Relaxed structures from a DFT study of Al on Si's site at the Si core of the basal 30° Shockley partial in SiC (P63mc)

They can include metastable forms and reference structures, such as a clean host or a free molecule. Learned potentials proposed many of the starting structures, and made any amorphous part.

The defect in the perfect supercell (AlC448Si447, charge +1), relaxed in r2SCAN:
896
Lattice="18.6574 -20.1532 -1.5388 18.6574 20.1532 1.5388 0 0 12.3107" pbc="T T T"
Si 17.771 -17.631 0.001
C 17.768 -15.735 0
Si 15.992 -15.115 -0.001
Si 21.323 -15.114 0
C 15.992 -13.226 0
C 21.323 -13.225 0.001
Si 14.215 -12.596 -0.001
Si 19.546 -12.595 0
Si 24.876 -12.595 0
C 14.215 -10.701 0
C 19.546 -10.7 0
C 24.877 -10.701 0
Si 10.661 -10.079 0.001
Si 15.992 -10.077 0.001
Si 21.323 -10.077 0.001
Si 26.654 -10.078 0
C 10.661 -8.191 0.001
C 15.992 -8.189 0
C 21.323 -8.188 0
C 26.653 -8.189 -0.001
Si 7.108 -7.561 0.001
Si 12.438 -7.559 0.001
Si 17.769 -7.558 0.001
Si 23.1 -7.558 0
Si 28.43 -7.559 -0.001
C 7.11 -5.667 0
C 12.438 -5.664 0.001
C 17.768 -5.663 0
C 23.099 -5.664 -0.001
C 28.43 -5.664 -0.002
Si 5.33 -5.041 0.001
Si 10.66 -5.04 0
Si 15.991 -5.04 0
Si 21.322 -5.039 -0.001
Si 26.654 -5.04 -0.002
Si 31.986 -5.04 -0.004
C 5.345 -3.154 -0.004
C 10.662 -3.152 0.001
C 15.992 -3.151 0.001
C 21.323 -3.151 0
C 26.653 -3.152 -0.002
C 31.983 -3.152 -0.003
Si 3.555 -2.525 0.01
Si 8.884 -2.52 0.001
Si 14.215 -2.52 0.001
Si 19.546 -2.52 0
Si 24.876 -2.52 -0.001
Si 30.207 -2.521 -0.003
C 3.553 -0.626 0.004
C 8.884 -0.626 0.002
C 14.215 -0.626 0.001
C 19.546 -0.626 0
C 24.877 -0.626 -0.001
C 30.208 -0.626 -0.002
C 35.539 -0.627 -0.003
Si 0.008 0.011 0.013
Si 5.327 -0.002 0.005
Si 10.661 -0.002 0.002
Si 15.992 -0.002 0.001
Si 21.323 -0.002 0
Si 26.654 -0.002 -0.001
Si 31.987 -0.002 -0.001
C 18.653 -18.25 1.547
Si 20.434 -17.63 1.54
C 15.104 -15.74 1.539
C 20.435 -15.735 1.54
Si 18.657 -15.114 1.539
C 13.327 -13.228 1.539
C 18.658 -13.225 1.539
C 23.989 -13.226 1.54
Si 16.88 -12.595 1.538
Si 22.211 -12.595 1.539
C 11.55 -10.703 1.539
C 16.88 -10.7 1.539
C 22.211 -10.7 1.539
Si 13.327 -10.078 1.54
Si 18.657 -10.077 1.54
Si 23.988 -10.077 1.54
C 7.996 -8.192 1.54
C 13.326 -8.19 1.539
C 18.657 -8.188 1.539
C 23.988 -8.189 1.538
C 29.319 -8.19 1.538
Si 9.773 -7.56 1.54
Si 15.104 -7.558 1.54
Si 20.434 -7.558 1.539
Si 25.765 -7.558 1.538
C 9.774 -5.665 1.54
C 15.103 -5.664 1.539
C 20.434 -5.663 1.538
C 25.765 -5.664 1.537
C 31.096 -5.665 1.536
Si 7.995 -5.041 1.54
Si 13.326 -5.04 1.539
Si 18.657 -5.04 1.538
Si 23.988 -5.04 1.537
Si 29.32 -5.04 1.536
C 8 -3.153 1.541
C 13.327 -3.152 1.54
C 18.657 -3.151 1.539
C 23.988 -3.151 1.538
C 29.318 -3.152 1.537
Si 6.219 -2.521 1.541
Si 11.55 -2.52 1.54
Si 16.88 -2.52 1.539
Si 22.211 -2.52 1.538
Si 27.542 -2.52 1.537
Si 32.877 -2.521 1.535
C 6.219 -0.627 1.541
C 11.549 -0.626 1.541
C 16.88 -0.626 1.539
C 22.211 -0.626 1.538
C 27.543 -0.626 1.538
C 32.873 -0.627 1.537
C 0.888 -0.541 1.539
Si 2.654 0.01 1.544
Si 7.995 -0.002 1.542
Si 13.326 -0.002 1.54
Si 18.657 -0.002 1.539
Si 23.988 -0.002 1.539
Si 29.32 -0.002 1.538
Si 34.657 -0.005 1.538
C 2.675 1.902 1.54
C 7.995 1.887 1.54
C 13.326 1.886 1.539
C 18.657 1.886 1.539
C 23.988 1.886 1.538
C 29.32 1.886 1.537
C 34.651 1.887 1.538
Si 4.444 2.525 1.541
Si 9.772 2.518 1.541
Si 15.103 2.517 1.54
Si 20.434 2.517 1.539
Si 25.765 2.517 1.538
Si 31.097 2.518 1.538
C 4.446 4.419 1.54
C 9.772 4.412 1.54
C 15.103 4.411 1.539
C 20.434 4.411 1.538
C 25.765 4.412 1.538
C 31.096 4.413 1.538
Si 7.995 5.037 1.539
Si 13.326 5.036 1.539
Si 18.657 5.035 1.538
Si 23.988 5.035 1.538
Si 29.32 5.036 1.538
C 7.996 6.926 1.539
C 13.326 6.924 1.539
C 18.657 6.923 1.539
C 23.988 6.923 1.539
C 29.319 6.925 1.539
Si 11.549 7.556 1.539
Si 16.88 7.555 1.538
Si 22.211 7.554 1.538
Si 27.542 7.555 1.538
C 16.881 9.448 1.539
C 22.212 9.448 1.539
C 27.542 9.45 1.539
C 11.55 9.45 1.539
Si 13.327 10.074 1.539
Si 18.658 10.074 1.54
Si 23.989 10.071 1.539
C 13.327 11.962 1.537
C 18.657 11.96 1.538
C 23.99 11.957 1.538
Si 15.105 12.594 1.538
Si 20.434 12.597 1.541
C 15.104 14.487 1.537
C 20.435 14.486 1.54
Si 18.651 15.121 1.526
C 18.617 16.97 1.47
Si 16.887 17.625 1.523
Si 17.769 -17.628 3.081
C 17.767 -15.734 3.081
Si 15.992 -15.114 3.077
Si 21.322 -15.114 3.078
C 15.992 -13.226 3.078
C 21.323 -13.225 3.079
Si 14.215 -12.596 3.077
Si 19.546 -12.594 3.078
Si 24.876 -12.595 3.078
C 14.215 -10.701 3.078
C 19.546 -10.7 3.078
C 24.877 -10.701 3.078
Si 10.661 -10.079 3.079
Si 15.992 -10.077 3.078
Si 21.323 -10.077 3.079
Si 26.654 -10.078 3.078
C 10.661 -8.191 3.079
C 15.992 -8.189 3.078
C 21.323 -8.188 3.078
C 26.653 -8.189 3.077
Si 7.108 -7.561 3.08
Si 12.438 -7.559 3.079
Si 17.769 -7.558 3.078
Si 23.1 -7.558 3.078
Si 28.43 -7.559 3.077
C 7.111 -5.667 3.08
C 12.438 -5.664 3.079
C 17.768 -5.663 3.078
C 23.099 -5.663 3.077
C 28.43 -5.664 3.075
Si 5.331 -5.041 3.077
Si 10.661 -5.04 3.079
Si 15.991 -5.04 3.078
Si 21.322 -5.039 3.077
Si 26.653 -5.04 3.075
Si 31.986 -5.04 3.074
C 5.348 -3.154 3.089
C 10.662 -3.152 3.079
C 15.992 -3.151 3.078
C 21.322 -3.151 3.077
C 26.653 -3.152 3.076
C 31.983 -3.152 3.075
Si 3.56 -2.526 3.069
Si 8.885 -2.52 3.08
Si 14.215 -2.52 3.078
Si 19.546 -2.52 3.077
Si 24.876 -2.52 3.076
Si 30.207 -2.52 3.074
C 3.555 -0.627 3.078
C 8.884 -0.626 3.08
C 14.214 -0.626 3.079
C 19.546 -0.626 3.078
C 24.877 -0.626 3.077
C 30.208 -0.626 3.076
C 35.54 -0.626 3.078
Si 0.01 0.011 3.07
Si 5.328 -0.002 3.081
Si 10.661 -0.002 3.08
Si 15.992 -0.002 3.079
Si 21.323 -0.002 3.078
Si 26.654 -0.002 3.077
Si 31.987 -0.001 3.076
C 5.332 1.888 3.079
C 10.661 1.886 3.079
C 15.991 1.886 3.078
C 21.323 1.886 3.077
C 26.654 1.886 3.076
C 31.985 1.887 3.076
Si 7.107 2.519 3.08
Si 12.438 2.518 3.079
Si 17.769 2.517 3.078
Si 23.1 2.517 3.077
Si 28.431 2.518 3.077
Si 33.764 2.518 3.077
C 7.108 4.413 3.079
C 12.437 4.412 3.078
C 17.768 4.411 3.078
C 23.1 4.411 3.077
C 28.431 4.412 3.077
Si 5.331 5.039 3.078
Si 10.66 5.037 3.078
Si 15.991 5.035 3.077
Si 21.322 5.035 3.077
Si 26.654 5.036 3.077
Si 31.985 5.037 3.076
C 10.661 6.925 3.078
C 15.992 6.923 3.078
C 21.323 6.923 3.078
C 26.654 6.924 3.078
Si 8.884 7.557 3.078
Si 14.215 7.555 3.077
Si 19.546 7.554 3.077
Si 24.877 7.554 3.077
Si 30.207 7.556 3.077
C 14.215 9.449 3.077
C 19.546 9.448 3.078
C 24.877 9.448 3.078
C 8.884 9.451 3.078
Si 10.662 10.075 3.078
Si 15.993 10.074 3.078
Si 21.323 10.074 3.079
Si 26.653 10.073 3.079
C 15.992 11.961 3.077
C 21.324 11.96 3.078
Si 12.439 12.594 3.077
Si 17.77 12.597 3.078
Si 23.104 12.588 3.08
C 17.77 14.486 3.077
C 23.112 14.472 3.079
Si 15.998 15.115 3.074
Si 21.333 15.118 3.077
C 15.994 17.001 3.075
C 21.41 16.968 3.083
Al 19.543 17.638 3.072
C 18.657 -18.264 4.617
Si 20.434 -17.635 4.618
C 15.103 -15.739 4.616
C 20.434 -15.739 4.617
Si 18.657 -15.113 4.617
C 13.327 -13.228 4.616
C 18.658 -13.225 4.617
C 23.988 -13.227 4.617
Si 16.881 -12.595 4.616
Si 22.211 -12.595 4.617
C 11.55 -10.703 4.617
C 16.88 -10.701 4.617
C 22.211 -10.701 4.617
Si 13.327 -10.078 4.617
Si 18.658 -10.077 4.617
Si 23.988 -10.077 4.617
C 7.997 -8.192 4.618
C 13.326 -8.19 4.617
C 18.657 -8.188 4.617
C 23.988 -8.189 4.616
C 29.319 -8.19 4.615
Si 9.773 -7.56 4.618
Si 15.104 -7.558 4.617
Si 20.434 -7.558 4.617
Si 25.765 -7.558 4.616
C 9.774 -5.665 4.618
C 15.103 -5.664 4.617
C 20.434 -5.663 4.616
C 25.765 -5.664 4.615
C 31.095 -5.665 4.614
Si 7.996 -5.04 4.618
Si 13.326 -5.04 4.617
Si 18.657 -5.04 4.616
Si 23.988 -5.04 4.615
Si 29.319 -5.04 4.613
C 8.002 -3.152 4.622
C 13.327 -3.152 4.618
C 18.657 -3.151 4.617
C 23.988 -3.151 4.615
C 29.318 -3.152 4.614
Si 6.224 -2.52 4.621
Si 11.55 -2.52 4.618
Si 16.88 -2.52 4.617
Si 22.211 -2.52 4.615
Si 27.541 -2.52 4.614
Si 32.868 -2.52 4.615
C 0.887 -0.626 4.617
C 6.22 -0.626 4.62
C 11.549 -0.626 4.618
C 16.88 -0.626 4.617
C 22.211 -0.626 4.616
C 27.542 -0.626 4.615
C 32.873 -0.626 4.615
Si 2.665 -0.005 4.617
Si 7.995 -0.001 4.62
Si 13.326 -0.002 4.618
Si 18.657 -0.002 4.617
Si 23.988 -0.002 4.616
Si 29.32 -0.001 4.615
Si 34.654 -0.002 4.615
C 2.665 1.887 4.617
C 7.996 1.887 4.618
C 13.326 1.886 4.617
C 18.657 1.886 4.616
C 23.988 1.886 4.616
C 29.32 1.886 4.615
C 34.649 1.888 4.617
Si 4.441 2.519 4.618
Si 9.773 2.518 4.618
Si 15.103 2.517 4.617
Si 20.434 2.517 4.617
Si 25.765 2.517 4.616
Si 31.097 2.518 4.616
C 4.442 4.414 4.617
C 9.773 4.413 4.617
C 15.103 4.411 4.617
C 20.434 4.411 4.616
C 25.765 4.412 4.616
C 31.096 4.413 4.616
Si 7.995 5.037 4.617
Si 13.326 5.036 4.616
Si 18.657 5.035 4.616
Si 23.988 5.035 4.616
Si 29.319 5.036 4.615
C 7.996 6.926 4.617
C 13.326 6.924 4.617
C 18.657 6.923 4.617
C 23.988 6.923 4.617
C 29.319 6.925 4.616
Si 11.549 7.556 4.616
Si 16.88 7.554 4.616
Si 22.211 7.554 4.616
Si 27.542 7.555 4.616
C 16.881 9.448 4.616
C 22.212 9.448 4.617
C 27.542 9.45 4.617
C 11.55 9.45 4.616
Si 13.327 10.074 4.616
Si 18.658 10.073 4.617
Si 23.989 10.071 4.619
C 13.327 11.962 4.615
C 18.657 11.959 4.617
C 23.99 11.957 4.619
Si 15.105 12.594 4.616
Si 20.435 12.596 4.618
C 15.104 14.487 4.615
C 20.435 14.485 4.618
Si 18.653 15.119 4.623
Si 16.888 17.628 4.62
C 18.618 16.969 4.693
Si 17.77 -17.634 6.156
C 17.769 -15.738 6.155
Si 15.992 -15.115 6.154
Si 21.322 -15.115 6.156
C 15.992 -13.227 6.155
C 21.323 -13.226 6.156
Si 14.215 -12.596 6.155
Si 19.546 -12.594 6.155
Si 24.876 -12.596 6.155
C 14.215 -10.702 6.156
C 19.546 -10.7 6.156
C 24.877 -10.701 6.156
Si 10.662 -10.079 6.157
Si 15.992 -10.077 6.156
Si 21.323 -10.077 6.156
Si 26.653 -10.078 6.156
C 10.661 -8.191 6.156
C 15.992 -8.189 6.156
C 21.323 -8.188 6.155
C 26.653 -8.19 6.154
Si 7.108 -7.56 6.157
Si 12.438 -7.559 6.157
Si 17.769 -7.558 6.156
Si 23.1 -7.558 6.155
Si 28.43 -7.559 6.154
C 7.108 -5.665 6.157
C 12.438 -5.664 6.156
C 17.768 -5.663 6.155
C 23.099 -5.663 6.154
C 28.429 -5.664 6.153
Si 5.329 -5.04 6.156
Si 10.661 -5.04 6.156
Si 15.991 -5.04 6.155
Si 21.322 -5.039 6.154
Si 26.653 -5.04 6.153
Si 31.983 -5.041 6.152
C 5.333 -3.152 6.159
C 10.663 -3.152 6.158
C 15.992 -3.151 6.156
C 21.322 -3.151 6.155
C 26.652 -3.152 6.153
C 31.979 -3.153 6.155
Si 3.551 -2.521 6.154
Si 8.886 -2.52 6.158
Si 14.215 -2.52 6.156
Si 19.546 -2.52 6.155
Si 24.876 -2.52 6.154
Si 30.204 -2.52 6.153
C 3.554 -0.626 6.158
C 8.885 -0.626 6.158
C 14.215 -0.626 6.156
C 19.546 -0.626 6.155
C 24.877 -0.626 6.154
C 30.207 -0.626 6.154
C 35.538 -0.627 6.155
Si 0.003 -0.001 6.155
Si 5.33 -0.001 6.158
Si 10.661 -0.001 6.158
Si 15.992 -0.002 6.156
Si 21.323 -0.002 6.155
Si 26.654 -0.002 6.155
Si 31.986 -0.001 6.155
C 5.33 1.887 6.157
C 10.661 1.887 6.157
C 15.991 1.886 6.156
C 21.323 1.886 6.155
C 26.654 1.886 6.154
C 31.984 1.887 6.154
Si 7.107 2.519 6.157
Si 12.438 2.518 6.157
Si 17.769 2.517 6.156
Si 23.1 2.517 6.155
Si 28.431 2.518 6.155
Si 33.762 2.519 6.155
C 7.107 4.413 6.156
C 12.437 4.412 6.156
C 17.768 4.411 6.155
C 23.1 4.411 6.155
C 28.431 4.412 6.154
Si 5.33 5.037 6.156
Si 10.66 5.037 6.155
Si 15.991 5.035 6.155
Si 21.323 5.035 6.155
Si 26.654 5.035 6.154
Si 31.984 5.037 6.154
C 10.661 6.925 6.156
C 15.991 6.923 6.155
C 21.323 6.922 6.155
C 26.654 6.924 6.155
Si 8.884 7.557 6.155
Si 14.214 7.555 6.155
Si 19.546 7.554 6.155
Si 24.877 7.554 6.155
Si 30.207 7.556 6.155
C 14.214 9.448 6.155
C 19.546 9.447 6.155
C 24.877 9.448 6.157
C 8.884 9.451 6.155
Si 10.662 10.075 6.155
Si 15.992 10.072 6.155
Si 21.323 10.073 6.157
Si 26.654 10.073 6.157
C 15.99 11.957 6.155
C 21.323 11.96 6.156
Si 12.439 12.594 6.154
Si 17.768 12.588 6.16
Si 23.1 12.593 6.157
C 17.764 14.471 6.164
C 23.101 14.486 6.157
Si 15.993 15.112 6.153
Si 21.32 15.115 6.152
C 15.98 16.999 6.162
C 21.325 17.001 6.158
Si 19.534 17.628 6.154
C 18.656 -18.264 7.694
Si 20.434 -17.635 7.697
C 15.103 -15.739 7.693
C 20.434 -15.739 7.695
Si 18.657 -15.113 7.693
C 13.327 -13.228 7.694
C 18.658 -13.225 7.694
C 23.988 -13.227 7.695
Si 16.881 -12.595 7.694
Si 22.211 -12.595 7.694
C 11.55 -10.703 7.695
C 16.88 -10.701 7.694
C 22.211 -10.701 7.694
Si 13.327 -10.078 7.695
Si 18.658 -10.077 7.695
Si 23.988 -10.077 7.695
C 7.996 -8.191 7.695
C 13.326 -8.19 7.695
C 18.657 -8.188 7.694
C 23.988 -8.189 7.694
C 29.318 -8.191 7.693
Si 9.773 -7.559 7.696
Si 15.104 -7.558 7.695
Si 20.434 -7.558 7.694
Si 25.765 -7.558 7.694
C 9.773 -5.665 7.695
C 15.103 -5.664 7.695
C 20.434 -5.663 7.694
C 25.765 -5.664 7.692
C 31.093 -5.666 7.691
Si 7.995 -5.04 7.695
Si 13.326 -5.04 7.694
Si 18.657 -5.04 7.694
Si 23.988 -5.04 7.693
Si 29.317 -5.04 7.691
C 7.997 -3.152 7.697
C 13.327 -3.152 7.696
C 18.657 -3.151 7.694
C 23.988 -3.151 7.693
C 29.315 -3.152 7.692
Si 6.217 -2.52 7.696
Si 11.551 -2.52 7.695
Si 16.88 -2.52 7.694
Si 22.211 -2.52 7.693
Si 27.54 -2.52 7.691
Si 32.87 -2.521 7.691
C 0.889 -0.625 7.695
C 6.219 -0.626 7.697
C 11.55 -0.626 7.696
C 16.88 -0.626 7.695
C 22.211 -0.626 7.694
C 27.542 -0.626 7.693
C 32.873 -0.626 7.692
Si 2.665 -0.002 7.697
Si 7.995 -0.001 7.697
Si 13.327 -0.002 7.696
Si 18.657 -0.002 7.695
Si 23.988 -0.002 7.694
Si 29.319 -0.001 7.693
Si 34.652 -0.002 7.694
C 2.665 1.888 7.695
C 7.995 1.887 7.696
C 13.326 1.886 7.695
C 18.657 1.886 7.694
C 23.988 1.886 7.693
C 29.319 1.887 7.693
C 34.649 1.887 7.693
Si 4.441 2.519 7.696
Si 9.772 2.518 7.696
Si 15.104 2.517 7.695
Si 20.434 2.517 7.694
Si 25.765 2.517 7.694
Si 31.096 2.519 7.694
C 4.442 4.413 7.695
C 9.772 4.412 7.695
C 15.103 4.411 7.694
C 20.434 4.411 7.694
C 25.765 4.412 7.693
C 31.096 4.413 7.693
Si 7.995 5.037 7.694
Si 13.326 5.036 7.694
Si 18.657 5.035 7.693
Si 23.988 5.035 7.693
Si 29.319 5.036 7.693
C 7.996 6.925 7.695
C 13.326 6.924 7.694
C 18.657 6.922 7.694
C 23.988 6.923 7.694
C 29.319 6.925 7.694
Si 11.549 7.556 7.694
Si 16.88 7.554 7.694
Si 22.211 7.554 7.694
Si 27.542 7.555 7.694
C 11.549 9.45 7.694
C 16.881 9.447 7.694
C 22.212 9.448 7.695
C 27.542 9.45 7.695
Si 13.327 10.073 7.694
Si 18.659 10.071 7.695
Si 23.988 10.073 7.696
C 13.326 11.961 7.693
C 18.659 11.956 7.696
C 23.988 11.961 7.696
Si 15.104 12.592 7.694
Si 20.435 12.593 7.696
C 15.101 14.485 7.693
C 20.434 14.486 7.695
Si 18.656 15.112 7.692
C 18.657 16.999 7.708
Si 16.88 17.631 7.692
Si 17.768 -17.628 9.232
C 17.767 -15.734 9.23
Si 15.992 -15.114 9.231
Si 21.322 -15.114 9.233
C 15.991 -13.225 9.233
C 21.323 -13.225 9.233
Si 14.215 -12.596 9.232
Si 19.546 -12.595 9.233
Si 24.876 -12.595 9.233
C 14.215 -10.701 9.233
C 19.546 -10.7 9.233
C 24.877 -10.701 9.233
Si 10.661 -10.079 9.234
Si 15.992 -10.078 9.234
Si 21.323 -10.077 9.233
Si 26.654 -10.078 9.233
C 10.661 -8.19 9.234
C 15.992 -8.189 9.233
C 21.323 -8.188 9.233
C 26.653 -8.19 9.232
Si 7.107 -7.56 9.235
Si 12.438 -7.559 9.234
Si 17.769 -7.558 9.234
Si 23.1 -7.558 9.233
Si 28.43 -7.559 9.232
C 7.108 -5.665 9.234
C 12.438 -5.664 9.234
C 17.768 -5.663 9.233
C 23.099 -5.663 9.232
C 28.43 -5.664 9.231
Si 5.328 -5.04 9.235
Si 10.661 -5.04 9.233
Si 15.991 -5.04 9.233
Si 21.322 -5.039 9.232
Si 26.653 -5.04 9.231
Si 31.983 -5.04 9.229
C 5.331 -3.152 9.235
C 10.663 -3.152 9.234
C 15.992 -3.151 9.234
C 21.323 -3.151 9.233
C 26.653 -3.152 9.232
C 31.977 -3.152 9.228
Si 3.55 -2.521 9.237
Si 8.885 -2.52 9.233
Si 14.215 -2.52 9.234
Si 19.546 -2.52 9.233
Si 24.876 -2.52 9.232
Si 30.204 -2.52 9.229
C 3.553 -0.626 9.235
C 8.884 -0.626 9.235
C 14.215 -0.626 9.234
C 19.546 -0.626 9.233
C 24.877 -0.626 9.232
C 30.207 -0.626 9.231
C 35.538 -0.627 9.231
Si 0.002 -0.002 9.238
Si 5.329 -0.001 9.237
Si 10.661 -0.001 9.236
Si 15.992 -0.002 9.234
Si 21.323 -0.002 9.233
Si 26.654 -0.002 9.232
Si 31.985 -0.001 9.232
C 5.33 1.887 9.235
C 10.661 1.886 9.234
C 15.991 1.886 9.233
C 21.323 1.886 9.233
C 26.654 1.886 9.232
C 31.984 1.887 9.231
Si 7.106 2.519 9.235
Si 12.438 2.518 9.234
Si 17.769 2.517 9.233
Si 23.1 2.517 9.233
Si 28.431 2.518 9.233
Si 33.762 2.519 9.233
C 7.107 4.413 9.234
C 12.437 4.412 9.233
C 17.768 4.411 9.233
C 23.1 4.411 9.232
C 28.431 4.412 9.232
Si 5.33 5.037 9.234
Si 10.66 5.037 9.233
Si 15.991 5.035 9.233
Si 21.323 5.035 9.232
Si 26.654 5.036 9.232
Si 31.984 5.037 9.232
C 10.661 6.925 9.233
C 15.991 6.923 9.233
C 21.323 6.922 9.233
C 26.654 6.924 9.233
Si 8.884 7.557 9.233
Si 14.215 7.555 9.233
Si 19.546 7.553 9.233
Si 24.876 7.555 9.233
Si 30.207 7.556 9.232
C 14.215 9.449 9.233
C 19.547 9.446 9.233
C 24.877 9.449 9.234
C 8.884 9.451 9.233
Si 10.661 10.074 9.233
Si 15.993 10.072 9.233
Si 21.323 10.073 9.234
Si 26.654 10.074 9.234
C 15.992 11.959 9.232
C 21.323 11.96 9.234
Si 12.438 12.593 9.232
Si 17.77 12.591 9.234
Si 23.1 12.594 9.235
C 17.767 14.484 9.232
C 23.1 14.488 9.234
Si 15.992 15.111 9.229
Si 21.32 15.113 9.233
C 15.988 16.999 9.231
C 21.324 17.001 9.236
Si 19.544 17.633 9.233
C 18.652 -18.25 10.763
Si 20.433 -17.631 10.775
C 15.104 -15.739 10.771
C 20.435 -15.735 10.772
Si 18.657 -15.114 10.771
C 13.327 -13.228 10.772
C 18.657 -13.225 10.772
C 23.989 -13.226 10.772
Si 16.88 -12.595 10.771
Si 22.211 -12.595 10.772
C 11.55 -10.703 10.772
C 16.88 -10.7 10.772
C 22.211 -10.7 10.772
Si 13.327 -10.078 10.773
Si 18.657 -10.077 10.773
Si 23.988 -10.077 10.772
C 7.996 -8.192 10.772
C 13.326 -8.19 10.772
C 18.657 -8.188 10.772
C 23.988 -8.189 10.771
C 29.318 -8.19 10.771
Si 9.773 -7.56 10.773
Si 15.104 -7.558 10.773
Si 20.434 -7.558 10.772
Si 25.765 -7.558 10.771
C 9.773 -5.665 10.772
C 15.103 -5.664 10.772
C 20.434 -5.663 10.771
C 25.765 -5.664 10.77
C 31.095 -5.665 10.769
Si 7.995 -5.04 10.772
Si 13.326 -5.04 10.772
Si 18.657 -5.04 10.771
Si 23.988 -5.04 10.77
Si 29.319 -5.04 10.769
C 8 -3.152 10.772
C 13.327 -3.152 10.773
C 18.657 -3.151 10.772
C 23.988 -3.151 10.771
C 29.318 -3.152 10.77
Si 6.221 -2.52 10.771
Si 11.55 -2.52 10.773
Si 16.881 -2.52 10.772
Si 22.211 -2.52 10.771
Si 27.541 -2.52 10.77
Si 32.868 -2.521 10.765
C 0.886 -0.627 10.773
C 6.219 -0.626 10.774
C 11.549 -0.626 10.774
C 16.88 -0.626 10.773
C 22.211 -0.626 10.771
C 27.542 -0.626 10.771
C 32.872 -0.626 10.769
Si 2.663 -0.005 10.779
Si 7.995 -0.001 10.775
Si 13.326 -0.002 10.774
Si 18.657 -0.002 10.773
Si 23.988 -0.002 10.772
Si 29.32 -0.002 10.771
Si 34.654 -0.002 10.774
C 2.665 1.887 10.773
C 7.996 1.887 10.773
C 13.326 1.886 10.773
C 18.657 1.886 10.772
C 23.988 1.886 10.771
C 29.319 1.886 10.771
C 34.649 1.888 10.77
Si 4.441 2.518 10.775
Si 9.773 2.518 10.774
Si 15.103 2.517 10.773
Si 20.434 2.517 10.772
Si 25.765 2.517 10.771
Si 31.097 2.518 10.771
C 4.442 4.414 10.773
C 9.772 4.412 10.772
C 15.103 4.411 10.772
C 20.434 4.411 10.771
C 25.765 4.412 10.771
C 31.096 4.413 10.771
Si 7.995 5.037 10.772
Si 13.326 5.036 10.772
Si 18.657 5.035 10.771
Si 23.988 5.035 10.771
Si 29.319 5.036 10.771
C 7.996 6.926 10.772
C 13.326 6.924 10.772
C 18.657 6.922 10.772
C 23.988 6.923 10.772
C 29.319 6.925 10.772
Si 11.549 7.556 10.772
Si 16.88 7.554 10.771
Si 22.211 7.554 10.771
Si 27.542 7.555 10.771
C 11.549 9.45 10.771
C 16.881 9.447 10.772
C 22.212 9.448 10.773
C 27.542 9.45 10.772
Si 13.327 10.073 10.772
Si 18.659 10.071 10.772
Si 23.988 10.073 10.773
C 13.326 11.961 10.77
C 18.658 11.956 10.77
C 23.988 11.961 10.773
Si 15.103 12.592 10.771
Si 20.434 12.593 10.774
C 15.1 14.485 10.768
C 20.434 14.487 10.773
Si 18.655 15.112 10.771
C 18.657 17 10.761
Si 16.879 17.631 10.768
C 5.331 1.888 12.312
C 10.661 1.886 12.312
C 15.991 1.886 12.311
C 21.323 1.886 12.31
C 26.654 1.886 12.31
C 31.985 1.887 12.309
Si 7.107 2.519 12.313
Si 12.438 2.518 12.312
Si 17.769 2.517 12.311
Si 23.1 2.517 12.31
Si 28.431 2.518 12.31
Si 33.763 2.518 12.311
C 7.108 4.413 12.311
C 12.437 4.412 12.311
C 17.768 4.411 12.311
C 23.1 4.411 12.31
C 28.431 4.412 12.31
Si 5.331 5.039 12.311
Si 10.66 5.037 12.311
Si 15.991 5.035 12.31
Si 21.322 5.035 12.31
Si 26.654 5.035 12.31
Si 31.985 5.037 12.309
C 10.661 6.925 12.311
C 15.991 6.923 12.311
C 21.323 6.923 12.311
C 26.654 6.924 12.311
Si 8.884 7.557 12.311
Si 14.214 7.555 12.31
Si 19.546 7.554 12.31
Si 24.877 7.554 12.31
Si 30.207 7.556 12.31
C 14.214 9.448 12.31
C 19.546 9.447 12.311
C 24.877 9.448 12.311
C 8.884 9.451 12.311
Si 10.662 10.075 12.311
Si 15.992 10.072 12.311
Si 21.323 10.073 12.312
Si 26.654 10.073 12.312
C 15.99 11.957 12.309
C 21.323 11.96 12.311
Si 12.439 12.594 12.31
Si 17.767 12.589 12.308
Si 23.099 12.594 12.313
C 17.764 14.472 12.302
C 23.1 14.487 12.312
Si 15.993 15.112 12.305
Si 21.319 15.115 12.314
C 15.976 17 12.3
C 21.322 17.001 12.314
Si 19.53 17.626 12.311
